Relaxed surfaces of ThFeIr2 (P4/mmm)

Miller indices refer to the conventional cell with roughly a = 4.2 Å, c = 4.0 Å. A slab's termination, or an adsorbate's site, needn't be the most stable one. Unless it was free, the lattice is the bulk crystal's, which may come from another functional.

A (100) slab (6 Fe, 12 Ir and 6 Th atoms, net moment 0.3 μB), relaxed in r2SCAN with the first 8 atoms held:
24
Lattice="3.8857 0 0 0 8.5423 0 0 0 26.2979" pbc="T T F"
Th 0 0 12.081
Ir 1.943 2.136 12.081
Th 0 4.271 12.081
Ir 1.943 6.407 12.081
Ir 1.943 0 14.217
Fe 0 2.136 14.217
Ir 1.943 4.271 14.217
Fe 0 6.407 14.217
Th 0 0 7.682
Th 0 4.271 7.682
Ir 1.943 6.407 8.126
Ir 1.943 2.136 8.161
Ir 1.943 4.283 9.948
Fe 0 6.407 9.943
Ir 1.943 8.531 9.948
Fe 0 2.136 9.954
Ir 1.943 2.136 16.006
Ir 1.943 6.407 16.141
Th 0 0.027 16.503
Th 0 4.244 16.503
Fe 1.943 2.136 18.441
Ir 1.943 4.931 18.464
Ir 1.943 7.883 18.464
Fe 0 6.407 19.021

A (212) slab (16 Fe, 32 Ir and 16 Th atoms, net moment 1.7 μB), relaxed in r2SCAN with the first 20 atoms held:
64
Lattice="9.3845 0 0 3.2178 11.0911 0 0 0 26.5167" pbc="T T F"
Ir 1.139 1.598 11.896
Fe 1.944 4.37 11.896
Ir 2.748 7.143 11.896
Fe 3.553 9.916 11.896
Th 7.776 1.034 12.577
Ir 8.58 3.806 12.577
Th 9.385 6.579 12.577
Ir 10.189 9.352 12.577
Ir 5.027 0.47 13.258
Fe 5.832 3.242 13.258
Ir 6.636 6.015 13.258
Fe 7.441 8.788 13.258
Ir 3.083 2.678 13.939
Th 3.888 5.451 13.939
Ir 4.692 8.224 13.939
Th 5.497 10.997 13.939
Fe 9.72 2.115 14.62
Ir 10.524 4.887 14.62
Fe 11.328 7.66 14.62
Ir 12.133 10.433 14.62
Th 5.097 4.216 8.183
Th 7.078 9.598 8.322
Ir 5.186 6.947 8.407
Ir 9.538 10.829 8.405
Ir 4.296 1.593 8.552
Ir 4.486 9.489 9.194
Ir 2.526 3.65 9.265
Fe 1.837 0.869 9.419
Fe 7.426 6.1 9.423
Fe 3.092 6.112 9.486
Fe 6.595 1.785 9.627
Th 11.024 8.765 9.616
Th 9.26 3.322 9.66
Ir 8.733 0.441 9.838
Ir 10.032 6.032 9.875
Ir 8.269 8.227 10.505
Ir 6.738 3.876 10.797
Fe 8.845 10.675 10.814
Th 5.493 7.664 11.148
Ir 4.491 5.003 11.153
Ir 6.342 10.472 11.156
Th 3.956 2.211 11.25
Ir 6.958 1.583 15.345
Th 7.723 4.36 15.346
Ir 8.685 7.11 15.345
Th 9.439 9.891 15.42
Fe 6.199 7.047 15.502
Fe 4.412 1.217 15.712
Ir 4.956 3.627 16.002
Ir 6.658 9.36 16.104
Ir 1.689 0.402 16.689
Ir 3.015 5.928 16.651
Th 2.413 3.127 16.948
Th 3.931 8.651 16.879
Fe 8.552 0.298 16.966
Fe 9.956 5.545 17.129
Ir 9.153 2.699 17.214
Ir 10.549 8.016 17.294
Ir 5.548 5.753 17.372
Fe 7.337 11.044 17.753
Th 6.438 2.212 18.149
Th 7.853 7.645 18.105
Ir 7.747 4.752 18.201
Ir 9.758 10.429 18.163

A (210) slab (24 Fe, 48 Ir and 24 Th atoms, net moment 0.9 μB), relaxed in r2SCAN with the first 32 atoms held:
96
Lattice="7.7715 0 0 3.8857 19.1012 0 0 0 26.1256" pbc="T T F"
Ir 1.943 0 11.63
Ir 5.829 0 11.63
Fe 3.886 4.775 11.63
Fe 7.771 4.775 11.63
Ir 1.943 9.551 11.63
Ir 5.829 9.551 11.63
Fe 3.886 14.326 11.63
Fe 7.771 14.326 11.63
Ir 1.943 2.865 12.585
Ir 5.829 2.865 12.585
Th 3.886 7.64 12.585
Th 7.771 7.64 12.585
Ir 5.829 12.416 12.585
Ir 9.714 12.416 12.585
Th 3.886 17.191 12.585
Th 7.771 17.191 12.585
Fe 3.886 0.955 13.54
Fe 7.771 0.955 13.54
Ir 1.943 5.73 13.54
Ir 5.829 5.73 13.54
Fe 3.886 10.506 13.54
Fe 7.771 10.506 13.54
Ir 5.829 15.281 13.54
Ir 9.714 15.281 13.54
Th 3.886 3.82 14.495
Th 7.771 3.82 14.495
Ir 1.943 8.596 14.495
Ir 5.829 8.596 14.495
Th 3.886 13.371 14.495
Th 7.771 13.371 14.495
Ir 5.829 18.146 14.495
Ir 9.714 18.146 14.495
Fe 3.889 1.617 7.556
Fe 7.769 1.617 7.555
Fe 3.887 11.161 7.552
Fe 7.771 11.161 7.552
Ir 1.943 3.092 8.28
Ir 5.829 3.075 8.288
Th 3.887 5.215 8.258
Th 7.771 5.215 8.259
Ir 5.829 12.619 8.28
Ir 9.714 12.633 8.281
Th 3.887 14.758 8.255
Th 7.77 14.759 8.255
Ir 1.943 0.495 8.855
Ir 5.829 0.458 8.86
Ir 5.829 10.019 8.856
Ir 9.714 10.03 8.857
Fe 3.881 8.608 9.423
Fe 7.776 8.608 9.425
Fe 3.909 18.157 9.424
Fe 7.749 18.157 9.425
Ir 5.829 7.287 10.047
Ir 9.715 16.853 10.045
Ir 1.943 7.278 10.055
Ir 5.829 16.805 10.065
Ir 1.943 4.777 10.303
Ir 5.829 4.785 10.297
Ir 5.829 14.302 10.297
Ir 9.714 14.346 10.288
Th 3.888 2.027 10.557
Th 7.77 2.027 10.557
Th 3.882 11.577 10.559
Th 7.775 11.577 10.559
Ir 9.715 11.273 15.275
Ir 1.943 1.732 15.367
Fe 3.417 6.621 15.417
Fe 8.239 6.621 15.416
Ir 5.828 11.383 15.421
Fe 4.326 16.184 15.433
Fe 7.332 16.184 15.433
Ir 5.829 1.761 15.455
Ir 5.828 6.409 16.153
Ir 9.715 16.097 16.312
Th 7.862 18.884 16.506
Th 11.567 18.883 16.506
Ir 1.942 4.706 16.64
Th 3.97 9.32 16.589
Th 7.687 9.32 16.589
Ir 5.829 14.124 16.623
Ir 5.827 3.806 17.109
Ir 9.714 13.393 17.133
Fe 3.393 2.788 17.405
Fe 8.262 2.788 17.405
Ir 1.943 7.462 17.443
Ir 5.829 16.971 17.474
Fe 4.234 12.216 17.568
Fe 7.423 12.216 17.569
Ir 9.714 10.801 17.844
Ir 1.942 0.791 18.003
Ir 5.829 10.469 18.332
Th 3.817 15.195 18.253
Th 7.84 15.195 18.253
Th 4.009 5.794 18.367
Th 7.647 5.794 18.366
Ir 5.828 7.775 18.598

A (111) slab (10 Fe, 20 Ir and 10 Th atoms), relaxed in r2SCAN:
40
Lattice="6.0403 0 0 0 9.8428 0 0 0 25.1583" pbc="T T F"
Th 3.02 1.414 7.588
Ir 1.651 4.057 7.619
Ir 4.39 4.057 7.619
Th 0 6.336 7.588
Ir 1.369 8.978 7.619
Ir 4.671 8.978 7.619
Fe 0 2.484 8.516
Fe 3.02 7.405 8.516
Fe 0 4.343 10.06
Th 3.02 4.311 10.092
Th 0 9.232 10.092
Fe 3.02 9.264 10.06
Ir 1.63 1.745 10.269
Ir 4.41 1.745 10.269
Ir 1.39 6.666 10.269
Ir 4.65 6.666 10.269
Th 0 2.429 12.579
Fe 3.02 2.429 12.579
Ir 1.51 4.89 12.579
Ir 4.53 4.89 12.579
Fe 0 7.351 12.579
Th 3.02 7.351 12.579
Ir 1.51 9.811 12.579
Ir 4.53 9.811 12.579
Ir 1.63 3.114 14.889
Ir 4.41 3.114 14.889
Ir 1.39 8.035 14.889
Ir 4.65 8.035 14.889
Fe 0 0.516 15.099
Th 3.02 0.548 15.067
Fe 3.02 5.437 15.099
Th 0 5.469 15.067
Fe 0 2.374 16.642
Fe 3.02 7.296 16.642
Ir 1.651 0.802 17.539
Ir 4.39 0.802 17.539
Ir 1.369 5.723 17.539
Ir 4.671 5.723 17.539
Th 3.02 3.444 17.57
Th 0 8.365 17.57

A (101) slab (8 Fe, 16 Ir and 8 Th atoms, net moment 1.2 μB), relaxed in r2SCAN with the first 12 atoms held:
32
Lattice="7.1822 0 0 2.1023 6.8677 0 0 0 27.117" pbc="T T F"
Ir 0.657 0.486 12.121
Th 2.978 2.203 12.121
Ir 5.299 3.919 12.121
Th 7.62 5.636 12.121
Fe 5.518 1.425 13.558
Ir 7.839 3.142 13.558
Fe 2.978 4.859 13.558
Ir 5.299 6.576 13.558
Th 0.875 0.648 14.996
Ir 3.197 2.364 14.996
Th 5.518 4.081 14.996
Ir 7.839 5.798 14.996
Ir 7.531 2.914 8.266
Th 0.166 0.277 8.921
Th 4.955 3.511 8.921
Ir 2.712 1.826 9.216
Ir 7.182 5.492 9.216
Fe 1.906 4.066 9.686
Fe 5.257 6.545 10.288
Ir 5.233 1.214 10.602
Fe 7.266 2.718 10.967
Ir 3.399 5.171 11.018
Fe 3.807 0.16 16.12
Fe 1.073 3.45 16.312
Ir 5.823 1.651 16.53
Ir 3.082 4.936 16.521
Ir 1.17 0.726 17.734
Ir 5.679 4.34 17.734
Th 3.587 2.591 18.142
Th 8.17 6.105 18.142
Fe 7.319 2.757 18.43
Ir 5.476 6.707 18.564

A (101) slab (16 Fe, 32 Ir and 16 Th atoms, net moment 0.3 μB), relaxed in r2SCAN with the first 24 atoms held:
64
Lattice="7.1822 0 0 2.9777 13.7353 0 0 0 27.117" pbc="T T F"
Ir 5.299 1.393 12.121
Th 2.978 3.11 12.121
Ir 7.839 4.827 12.121
Th 5.518 6.544 12.121
Ir 3.197 8.261 12.121
Th 8.058 9.978 12.121
Ir 5.737 11.695 12.121
Th 3.415 13.412 12.121
Fe 2.978 0.454 13.558
Ir 0.657 2.171 13.558
Fe 5.518 3.888 13.558
Ir 3.197 5.604 13.558
Fe 8.058 7.321 13.558
Ir 5.737 9.038 13.558
Fe 3.415 10.755 13.558
Ir 8.277 12.472 13.558
Th 5.518 1.231 14.996
Ir 3.197 2.948 14.996
Th 8.058 4.665 14.996
Ir 5.737 6.382 14.996
Th 3.415 8.099 14.996
Ir 8.277 9.816 14.996
Th 5.955 11.533 14.996
Ir 3.634 13.25 14.996
Ir 6.879 3.002 8.277
Fe 4.538 4.478 8.28
Fe 1.186 1.158 9.115
Th 4.961 1.303 9.076
Th 7.68 5.309 9.102
Th 2.885 8.608 9.053
Th 5.478 11.807 9.148
Ir 9.923 12.929 9.124
Ir 4.932 6.735 9.219
Ir 8.098 10.781 9.153
Ir 2.68 3.23 9.312
Ir 6.6 8.698 9.412
Ir 5.281 4.011 10.61
Ir 2.903 0.461 10.728
Fe 3.032 5.751 10.663
Ir 3.196 10.882 10.666
Ir 8.161 7.333 10.814
Fe 7.329 2.601 10.922
Fe 7.963 12.674 10.901
Fe 5.136 9.451 11.127
Fe 2.471 0.816 15.743
Fe 3.818 5.172 15.997
Fe 6.199 8.772 16.177
Ir 3.598 10.711 16.395
Fe 8.642 12.128 16.434
Ir 8.068 7.193 16.463
Ir 0.752 2.149 16.744
Ir 5.664 3.734 16.703
Ir 6.573 13.511 17.425
Ir 3.013 6.466 17.841
Ir 6.168 10.878 17.789
Ir 8.182 4.796 17.868
Ir 4.39 8.754 17.921
Ir 5.749 1.019 18.004
Th 3.256 2.87 18.025
Th 8.734 9.468 17.994
Th 3.864 13.062 18.032
Th 5.796 6.291 18.102
Fe 6.879 2.978 18.842
Fe 8.046 12.36 18.864
